Relaxed surfaces of CaPaSb2 (R-3m)

Miller indices refer to the conventional cell with roughly a = 4.5 Å, c = 22.2 Å. A slab's termination, or an adsorbate's site, needn't be the most stable one. Unless it was free, the lattice is the bulk crystal's, which may come from another functional.

A (10-14) slab (16 Ca, 16 Pa and 32 Sb atoms), relaxed in r2SCAN:
64
Lattice="10.0555 0 0 -1.9792 16.1097 0 0 0 25.1343" pbc="T T F"
Sb 2.911 1.062 7.645
Sb 4.929 5.091 7.645
Sb 6.949 9.117 7.645
Sb -1.088 13.146 7.645
Sb 9.117 2.991 7.778
Sb 1.083 7.017 7.78
Sb 3.1 11.046 7.778
Sb 5.121 15.072 7.78
Ca 5.983 2.043 7.881
Pa 2.038 4.02 7.933
Ca 8.003 6.07 7.882
Pa 4.056 8.048 7.934
Ca -0.034 10.098 7.881
Pa 6.076 12.074 7.933
Ca 1.986 14.125 7.882
Pa -1.961 16.103 7.934
Ca 2.994 1.021 10.916
Pa 9.011 3.044 10.938
Ca 5.013 5.049 10.916
Pa 0.975 7.075 10.94
Ca 7.032 9.076 10.916
Pa 2.994 11.099 10.938
Ca -1.004 13.104 10.916
Pa 5.013 15.129 10.94
Sb 9.972 0.045 10.985
Sb 1.933 4.074 10.984
Sb 3.954 8.1 10.985
Sb 5.971 12.129 10.984
Sb 6.059 2.006 11.053
Sb 8.08 6.031 11.055
Sb 0.041 10.061 11.053
Sb 2.062 14.086 11.055
Sb 3.043 0.998 14.149
Sb 8.973 3.067 14.079
Sb 0.939 7.092 14.082
Sb 7.081 9.052 14.149
Sb 2.956 11.121 14.079
Sb 4.977 15.147 14.082
Ca 10.021 0.021 14.218
Pa 6.023 2.023 14.195
Ca 1.984 4.048 14.218
Sb 5.064 5.024 14.15
Pa 8.042 6.053 14.197
Ca 4.003 8.076 14.218
Pa 0.005 10.078 14.195
Ca 6.023 12.103 14.218
Sb -0.953 13.078 14.15
Pa 2.025 14.108 14.197
Pa 2.941 1.049 17.2
Pa 4.96 5.078 17.202
Pa 6.979 9.104 17.2
Pa -1.057 13.133 17.202
Ca 9.05 3.028 17.252
Ca 1.014 7.055 17.253
Ca 3.033 11.083 17.252
Ca 5.053 15.11 17.253
Sb 5.915 2.08 17.354
Sb 7.935 6.107 17.357
Sb -0.103 10.135 17.354
Sb 1.918 14.162 17.357
Sb 2.068 4.006 17.489
Sb 4.086 8.036 17.489
Sb 6.106 12.061 17.489
Sb -1.931 16.091 17.489

A (10-17) slab (12 Ca, 12 Pa and 24 Sb atoms), relaxed in r2SCAN with the first 16 atoms held:
48
Lattice="4.5047 0 0 0 23.3821 0 0 0 29.5113" pbc="T T F"
Sb 2.252 1.295 12.644
Sb 0 12.986 12.644
Pa 2.252 10.87 13.198
Pa 0 22.561 13.198
Sb 0 8.754 13.748
Sb 2.252 20.445 13.748
Ca 2.252 6.544 14.421
Ca 0 18.235 14.421
Sb 0 4.333 15.093
Sb 2.252 16.024 15.093
Pa 2.252 2.217 15.643
Pa 0 13.908 15.643
Sb 0 0.101 16.197
Sb 2.252 11.792 16.197
Ca 0 9.583 16.867
Ca 2.252 21.274 16.867
Sb 0 6.566 7.882
Sb 2.252 18.257 7.882
Pa 2.252 4.712 8.546
Pa 0 16.403 8.546
Sb 0 2.666 8.789
Sb 2.252 14.357 8.789
Ca 2.252 0.492 9.598
Ca 0 12.183 9.598
Sb 2.252 9.988 10.16
Sb 0 21.679 10.16
Pa 0 7.901 10.689
Pa 2.252 19.592 10.689
Sb 2.252 5.741 11.348
Sb 0 17.432 11.348
Ca 0 3.497 11.982
Ca 2.252 15.188 11.982
Sb 2.252 7.357 17.488
Sb 0 19.048 17.488
Pa 0 5.239 18.115
Pa 2.252 16.93 18.115
Sb 2.252 3.049 18.729
Sb 0 14.74 18.729
Ca 0 0.789 19.195
Ca 2.252 12.48 19.195
Sb 0 10.454 20.13
Sb 2.252 22.145 20.13
Pa 2.252 8.369 20.338
Pa 0 20.06 20.338
Sb 0 6.366 21.269
Sb 2.252 18.057 21.269
Ca 2.252 4.412 21.416
Ca 0 16.103 21.416
